Relaxed structures from a DFT study of Ti on W's site at the 1/2⟨111⟩ 71° mixed dislocation in W (Im-3m)

They can include metastable forms and reference structures, such as a clean host or a free molecule. Learned potentials proposed many of the starting structures, and made any amorphous part.

The defect in the dipole's cell (TiW608), relaxed in PBEsol with the first 426 atoms held:
609
Lattice="37.532 0 -0.4553 1.2473 31.2353 0.4388 0 0 8.1959" pbc="T T T"
W 36.922 8.81 -0.157
W 33.022 10.916 -0.154
W 36.726 13.341 -0.213
W 25.342 1.913 -0.13
W 33.29 2.059 -0.055
W 29.279 4.149 -0.1
W 21.42 4.219 -0.142
W 37.208 4.397 -0.07
W 25.363 6.362 -0.116
W 33.159 6.452 -0.11
W 17.566 6.561 -0.118
W 29.231 8.595 -0.12
W 21.526 8.669 -0.101
W 25.385 10.83 -0.106
W 17.797 11.057 -0.054
W 29.192 13.066 -0.135
W 21.614 13.177 -0.065
W 37.399 0.061 0.01
W 13.908 8.953 -0.039
W 6.756 9.249 0.12
W 10.371 11.446 0.058
W 2.994 11.273 0.212
W 26.29 24.372 0.174
W 22.369 26.709 0.159
W 22.564 31.059 0.244
W 3.523 6.744 0.343
W 26.559 28.706 0.284
W 30.724 26.583 0.443
W 30.574 30.956 0.372
W 3.838 2.419 0.469
W 34.691 28.949 0.456
W 7.907 4.784 0.565
W 35.304 20.107 0.642
W 34.958 24.601 0.555
W 20.04 2.066 0.737
W 11.978 2.424 0.666
W 35.546 11.012 0.735
W 35.432 15.554 0.689
W 31.661 17.626 0.715
W 31.445 22.164 0.694
W 27.98 1.911 0.811
W 24.043 4.155 0.781
W 31.907 4.207 0.823
W 16.131 4.413 0.751
W 27.957 6.356 0.797
W 20.171 6.474 0.792
W 35.771 6.537 0.798
W 12.288 6.76 0.789
W 24.091 8.611 0.802
W 31.803 8.641 0.783
W 16.423 8.842 0.838
W 27.934 10.818 0.79
W 20.313 10.959 0.836
W 24.13 13.098 0.822
W 31.718 13.124 0.751
W 27.919 15.289 0.785
W 24.166 17.601 0.849
W 27.91 19.725 0.782
W 35.968 2.169 0.872
W 12.826 11.303 0.92
W 20.399 15.504 0.876
W 24.369 22.143 0.865
W 9.076 9.259 1.008
W 1.271 26.945 0.972
W 5.451 11.428 1.072
W 1.678 13.475 1.123
W 1.591 18.018 1.079
W 25.101 26.576 1.12
W 21.138 28.942 1.104
W 1.912 8.925 1.174
W 25.244 30.956 1.188
W 2.36 4.516 1.311
W 6.277 6.861 1.318
W 29.261 28.708 1.277
W 33.258 31.059 1.315
W 2.561 0.18 1.399
W 6.558 2.53 1.437
W 29.542 24.377 1.395
W 33.459 26.722 1.402
W 37.383 29.07 1.386
W 37.806 20.226 1.523
W 33.908 22.313 1.539
W 37.581 24.701 1.46
W 14.682 2.297 1.61
W 10.719 4.663 1.593
W 34.229 13.221 1.635
W 37.92 15.684 1.569
W 34.142 17.763 1.59
W 30.37 19.81 1.641
W 22.698 1.971 1.667
W 30.627 1.967 1.747
W 26.66 4.128 1.707
W 18.784 4.309 1.671
W 34.549 4.293 1.742
W 22.768 6.404 1.702
W 30.556 6.389 1.712
W 14.949 6.658 1.708
W 26.66 8.584 1.707
W 18.968 8.748 1.732
W 34.368 8.715 1.682
W 30.483 10.849 1.685
W 22.843 10.88 1.731
W 26.659 13.057 1.709
W 30.436 15.331 1.663
W 26.661 17.521 1.716
W 26.745 21.979 1.705
W 11.452 9.096 1.848
W 15.3 11.17 1.795
W 19.111 13.28 1.779
W 22.894 15.396 1.759
W 22.994 19.936 1.793
W 7.911 11.514 1.931
W 23.532 24.479 1.924
W 4.376 9.074 2.019
W 4.16 13.613 1.998
W 23.842 28.814 2.048
W 19.877 31.177 2.043
W 0.517 11.131 2.072
W 27.912 26.455 2.149
W 27.909 30.916 2.146
W 0.861 6.637 2.158
W 31.981 28.82 2.245
W 35.952 31.177 2.249
W 1.129 2.289 2.257
W 5.096 4.655 2.27
W 36.144 26.841 2.329
W 9.261 2.533 2.429
W 36.43 22.428 2.415
W 32.297 24.494 2.371
W 17.369 2.176 2.541
W 9.531 6.867 2.54
W 36.726 13.341 2.519
W 32.94 15.429 2.542
W 36.627 17.897 2.471
W 32.826 19.965 2.501
W 25.342 1.913 2.602
W 29.279 4.149 2.632
W 21.42 4.219 2.59
W 13.451 4.529 2.555
W 25.363 6.362 2.616
W 33.159 6.452 2.622
W 17.566 6.561 2.614
W 29.231 8.595 2.612
W 21.526 8.669 2.631
W 36.922 8.81 2.575
W 25.385 10.83 2.626
W 33.022 10.916 2.578
W 29.192 13.066 2.597
W 25.4 15.314 2.639
W 29.167 17.53 2.582
W 29.065 21.989 2.593
W 37.399 0.061 2.742
W 33.29 2.059 2.677
W 37.208 4.397 2.662
W 13.908 8.953 2.693
W 17.797 11.057 2.678
W 21.614 13.177 2.667
W 21.683 17.723 2.705
W 25.449 19.793 2.655
W 10.371 11.446 2.79
W 2.529 29.18 2.769
W 6.756 9.249 2.852
W 2.994 11.273 2.944
W 2.88 15.809 2.904
W 26.289 24.372 2.905
W 22.369 26.709 2.891
W 26.559 28.706 3.016
W 22.564 31.059 2.976
W 3.523 6.744 3.075
W 30.574 30.956 3.104
W 3.838 2.419 3.201
W 30.724 26.583 3.175
W 34.69 28.949 3.188
W 7.907 4.784 3.297
W 34.958 24.601 3.287
W 11.978 2.424 3.398
W 35.432 15.554 3.421
W 31.661 17.626 3.447
W 35.304 20.107 3.374
W 31.445 22.164 3.426
W 27.98 1.911 3.543
W 20.04 2.066 3.469
W 24.043 4.155 3.513
W 16.131 4.413 3.483
W 27.957 6.356 3.529
W 20.171 6.474 3.524
W 35.771 6.537 3.53
W 12.288 6.76 3.521
W 24.091 8.611 3.534
W 31.803 8.641 3.515
W 27.934 10.818 3.522
W 35.546 11.012 3.467
W 31.718 13.124 3.483
W 27.919 15.289 3.517
W 27.909 19.725 3.514
W 35.968 2.169 3.604
W 31.907 4.207 3.555
W 16.423 8.842 3.57
W 20.313 10.959 3.568
W 24.13 13.098 3.554
W 20.399 15.504 3.608
W 24.166 17.601 3.581
W 24.369 22.143 3.597
W 9.076 9.259 3.741
W 12.826 11.303 3.652
W 1.271 26.945 3.704
W 5.451 11.428 3.804
W 1.591 18.018 3.811
W 21.138 28.942 3.835
W 1.912 8.925 3.906
W 1.678 13.475 3.855
W 25.101 26.576 3.852
W 25.244 30.956 3.92
W 2.36 4.516 4.043
W 6.277 6.861 4.05
W 29.261 28.708 4.009
W 33.258 31.059 4.047
W 2.561 0.18 4.131
W 29.542 24.378 4.127
W 33.459 26.722 4.134
W 37.383 29.07 4.118
W 6.558 2.53 4.169
W 37.581 24.701 4.192
W 14.682 2.297 4.342
W 10.719 4.663 4.325
W 37.92 15.684 4.301
W 34.142 17.763 4.322
W 37.806 20.226 4.255
W 33.908 22.313 4.271
W 22.698 1.971 4.399
W 26.66 4.128 4.439
W 18.784 4.309 4.403
W 22.768 6.404 4.434
W 30.556 6.389 4.444
W 14.949 6.658 4.44
W 26.66 8.584 4.439
W 34.368 8.715 4.414
W 30.483 10.849 4.417
W 26.659 13.057 4.441
W 34.229 13.221 4.367
W 30.436 15.331 4.395
W 26.661 17.521 4.448
W 30.37 19.81 4.373
W 26.745 21.979 4.436
W 30.627 1.967 4.479
W 34.549 4.293 4.474
W 18.968 8.748 4.464
W 22.843 10.88 4.463
W 15.3 11.17 4.526
W 19.111 13.28 4.511
W 22.894 15.396 4.491
W 22.995 19.936 4.525
W 11.452 9.096 4.58
W 7.911 11.514 4.663
W 4.16 13.613 4.73
W 23.532 24.479 4.656
W 4.376 9.074 4.751
W 0.517 11.131 4.804
W 23.842 28.814 4.78
W 19.877 31.177 4.775
W 0.861 6.637 4.89
W 27.912 26.455 4.881
W 27.908 30.916 4.878
W 1.129 2.289 4.989
W 5.096 4.655 5.002
W 31.981 28.82 4.977
W 35.952 31.177 4.981
W 36.43 22.428 5.147
W 32.297 24.494 5.102
W 36.144 26.841 5.061
W 9.261 2.533 5.161
W 36.627 17.897 5.203
W 32.826 19.965 5.233
W 25.342 1.913 5.334
W 17.369 2.176 5.273
W 21.42 4.219 5.322
W 13.451 4.529 5.287
W 25.363 6.362 5.348
W 17.566 6.561 5.346
W 9.53 6.866 5.272
W 29.231 8.595 5.344
W 36.922 8.81 5.307
W 33.022 10.916 5.31
W 29.192 13.066 5.329
W 36.726 13.341 5.251
W 32.94 15.429 5.274
W 29.167 17.53 5.314
W 29.065 21.989 5.325
W 33.29 2.059 5.409
W 29.279 4.149 5.364
W 37.207 4.397 5.394
W 33.159 6.452 5.354
W 21.526 8.669 5.363
W 13.908 8.953 5.425
W 25.385 10.83 5.358
W 17.797 11.057 5.41
W 21.614 13.177 5.399
W 25.4 15.314 5.371
W 21.683 17.723 5.437
W 25.449 19.793 5.387
W 37.399 0.061 5.474
W 10.371 11.446 5.522
W 2.529 29.18 5.501
W 6.756 9.249 5.584
W 2.88 15.809 5.636
W 26.29 24.372 5.637
W 22.369 26.709 5.623
W 2.994 11.273 5.676
W 26.559 28.706 5.748
W 22.564 31.059 5.708
W 3.523 6.744 5.807
W 30.574 30.956 5.836
W 3.838 2.419 5.933
W 30.724 26.583 5.907
W 34.69 28.949 5.92
W 7.907 4.784 6.029
W 34.958 24.601 6.019
W 11.978 2.424 6.13
W 35.304 20.107 6.106
W 20.04 2.066 6.201
W 24.043 4.155 6.245
W 16.131 4.413 6.215
W 31.803 8.641 6.246
W 35.546 11.012 6.199
W 31.718 13.124 6.215
W 27.919 15.289 6.249
W 35.432 15.554 6.153
W 31.661 17.626 6.179
W 27.909 19.725 6.246
W 31.445 22.164 6.158
W 27.98 1.911 6.275
W 35.968 2.169 6.336
W 31.907 4.207 6.287
W 27.957 6.356 6.261
W 20.171 6.474 6.256
W 35.771 6.537 6.262
W 12.288 6.76 6.253
W 24.091 8.611 6.266
W 16.423 8.842 6.302
W 27.934 10.818 6.254
W 20.313 10.959 6.3
W 24.13 13.098 6.286
W 20.399 15.504 6.34
W 24.166 17.601 6.313
W 24.369 22.143 6.329
W 12.826 11.303 6.384
W 1.271 26.945 6.436
W 9.076 9.26 6.472
W 5.451 11.428 6.536
W 1.591 18.018 6.543
W 1.912 8.925 6.638
W 1.678 13.475 6.587
W 25.101 26.576 6.584
W 21.138 28.942 6.567
W 29.261 28.708 6.741
W 25.244 30.956 6.652
W 2.36 4.516 6.775
W 6.277 6.861 6.782
W 33.258 31.059 6.779
W 2.561 0.18 6.863
W 6.558 2.53 6.901
W 29.542 24.377 6.859
W 37.581 24.701 6.924
W 33.459 26.722 6.866
W 37.383 29.07 6.85
W 37.92 15.684 7.033
W 37.806 20.226 6.987
W 33.908 22.313 7.003
W 22.698 1.971 7.132
W 14.682 2.297 7.074
W 18.784 4.309 7.135
W 10.719 4.663 7.057
W 34.368 8.715 7.146
W 30.483 10.849 7.149
W 34.229 13.221 7.099
W 30.436 15.331 7.127
W 34.142 17.763 7.054
W 30.37 19.81 7.105
W 30.627 1.967 7.211
W 26.66 4.128 7.171
W 34.549 4.293 7.206
W 22.768 6.404 7.166
W 30.556 6.389 7.176
W 14.949 6.658 7.172
W 26.66 8.584 7.171
W 18.968 8.748 7.196
W 22.843 10.88 7.195
W 26.659 13.057 7.173
W 19.111 13.28 7.243
W 22.894 15.396 7.223
W 26.661 17.521 7.18
W 26.745 21.979 7.169
W 11.452 9.096 7.312
W 15.3 11.17 7.259
W 22.995 19.936 7.257
W 7.911 11.514 7.395
W 23.532 24.479 7.388
W 4.376 9.074 7.483
W 0.517 11.131 7.536
W 4.16 13.613 7.462
W 23.842 28.814 7.512
W 19.877 31.177 7.507
W 0.861 6.637 7.622
W 27.912 26.455 7.613
W 27.909 30.916 7.61
W 1.129 2.289 7.721
W 5.096 4.655 7.734
W 31.981 28.82 7.709
W 35.952 31.177 7.713
W 32.297 24.494 7.835
W 36.144 26.841 7.793
W 9.261 2.532 7.893
W 36.627 17.897 7.935
W 36.43 22.428 7.879
W 17.369 2.176 8.005
W 13.451 4.529 8.019
W 9.531 6.866 8.004
W 32.94 15.429 8.006
W 29.167 17.53 8.046
W 32.826 19.965 7.965
W 25.4 15.314 8.103
W 25.449 19.793 8.119
W 29.065 21.989 8.057
W 21.683 17.723 8.169
W 2.529 29.18 8.234
W 2.88 15.809 8.368
W 6.653 13.708 0.131
W 7.911 0.322 0.568
W 15.943 0.062 0.672
W 16.62 13.393 0.892
W 16.709 17.96 0.936
W 20.52 20.069 0.919
W 9.16 13.718 0.996
W 12.927 15.844 0.956
W 9.165 18.188 1.001
W 5.338 20.391 1.03
W 12.974 20.365 0.981
W 1.453 22.523 1.032
W 16.846 22.491 0.978
W 9.169 22.655 1.005
W 20.871 24.581 1.005
W 13.048 24.829 1.011
W 5.265 24.85 1.004
W 17.036 26.93 1.044
W 9.163 27.106 1.005
W 5.193 29.272 0.968
W 13.122 29.267 1.048
W 5.385 15.908 1.051
W 10.575 0.282 1.526
W 15.421 15.735 1.839
W 19.2 17.847 1.822
W 11.655 13.639 1.864
W 7.902 15.95 1.928
W 11.693 18.14 1.893
W 15.507 20.278 1.879
W 7.885 20.422 1.926
W 19.398 22.397 1.875
W 4.018 22.598 1.933
W 11.729 22.629 1.923
W 15.649 24.767 1.924
W 7.862 24.882 1.919
W 3.914 27.032 1.891
W 11.779 27.085 1.935
W 7.84 29.328 1.902
W 4.104 18.115 1.963
W 19.689 26.826 1.963
W 15.78 29.173 1.979
W 5.245 0.282 2.342
W 13.256 0.181 2.47
W 14.137 13.515 2.74
W 17.91 15.619 2.723
W 10.42 15.926 2.805
W 14.207 18.062 2.782
W 6.63 18.174 2.847
W 18.023 20.184 2.766
W 10.435 20.407 2.82
W 21.912 22.286 2.752
W 6.59 22.644 2.837
W 14.297 22.57 2.815
W 18.253 24.677 2.83
W 2.66 24.787 2.824
W 10.456 24.88 2.831
W 6.542 27.091 2.813
W 10.478 29.325 2.843
W 6.654 13.709 2.863
W 2.798 20.323 2.869
W 14.401 27.02 2.859
W 18.452 29.063 2.905
W 7.911 0.323 3.3
W 15.943 0.062 3.404
W 16.62 13.393 3.624
W 9.16 13.717 3.729
W 12.927 15.845 3.689
W 16.708 17.96 3.669
W 9.162 18.182 3.734
W 20.521 20.069 3.651
W 12.979 20.357 3.716
W 16.852 22.491 3.711
W 9.158 22.655 3.74
W 20.872 24.581 3.738
W 5.266 24.85 3.737
W 13.054 24.837 3.745
W 9.16 27.111 3.737
W 5.193 29.273 3.7
W 5.385 15.907 3.783
W 5.339 20.392 3.763
W 1.453 22.523 3.765
W 17.035 26.93 3.777
W 13.122 29.266 3.781
W 10.576 0.282 4.258
W 11.655 13.639 4.596
W 15.421 15.735 4.571
W 19.2 17.847 4.554
W 11.689 18.14 4.622
W 15.509 20.28 4.608
W 19.398 22.397 4.607
W 11.73 22.629 4.634
W 7.863 24.885 4.648
W 3.913 27.032 4.623
W 7.84 29.328 4.634
W 7.902 15.95 4.66
W 4.103 18.115 4.695
W 7.887 20.419 4.655
W 4.018 22.598 4.665
W 15.651 24.764 4.653
W 19.688 26.826 4.694
W 11.775 27.085 4.664
W 15.78 29.174 4.711
W 5.246 0.282 5.074
W 13.256 0.18 5.202
W 14.137 13.516 5.473
W 17.91 15.62 5.455
W 10.42 15.925 5.538
W 14.204 18.067 5.514
W 18.023 20.183 5.5
W 21.912 22.286 5.485
W 14.286 22.569 5.55
W 6.541 27.091 5.546
W 6.654 13.709 5.596
W 6.63 18.174 5.581
W 2.799 20.323 5.601
W 10.439 20.415 5.555
W 6.596 22.645 5.57
W 18.254 24.677 5.563
W 2.661 24.786 5.556
W 10.46 24.871 5.566
W 14.397 27.015 5.591
W 18.451 29.063 5.637
W 10.478 29.326 5.576
W 7.911 0.322 6.032
W 15.943 0.062 6.136
W 16.62 13.393 6.356
W 12.926 15.845 6.42
W 16.708 17.961 6.4
W 20.521 20.069 6.383
W 12.978 20.356 6.445
W 16.852 22.491 6.443
W 5.193 29.272 6.432
W 9.16 13.718 6.461
W 5.385 15.908 6.515
W 9.162 18.182 6.465
W 5.34 20.392 6.494
W 1.452 22.523 6.497
W 9.159 22.654 6.47
W 20.871 24.581 6.469
W 13.054 24.836 6.475
W 5.266 24.85 6.467
W 17.035 26.929 6.508
W 9.16 27.111 6.469
W 13.122 29.266 6.512
W 10.575 0.282 6.99
W 11.655 13.639 7.328
W 15.42 15.737 7.302
W 19.2 17.847 7.286
W 15.506 20.28 7.342
W 19.396 22.397 7.339
W 7.903 15.952 7.393
W 4.104 18.115 7.427
W 11.691 18.141 7.356
W 7.888 20.422 7.389
W 4.02 22.598 7.396
Ti 11.73 22.63 7.377
W 15.649 24.765 7.386
W 7.864 24.883 7.381
W 19.689 26.826 7.427
W 3.913 27.032 7.355
W 11.777 27.083 7.397
W 15.779 29.172 7.442
W 7.841 29.326 7.367
W 5.245 0.283 7.806
W 13.256 0.18 7.933
W 14.137 13.516 8.204
W 17.91 15.62 8.187
W 14.207 18.061 8.246
W 18.022 20.184 8.232
W 21.913 22.286 8.216
W 10.42 15.927 8.27
W 6.631 18.175 8.312
W 2.799 20.323 8.332
W 10.436 20.408 8.287
W 6.589 22.644 8.302
W 14.296 22.569 8.281
W 18.253 24.677 8.295
W 2.661 24.786 8.288
W 10.455 24.88 8.297
W 14.401 27.02 8.323
W 6.543 27.09 8.278
W 10.479 29.324 8.307
W 18.451 29.063 8.369
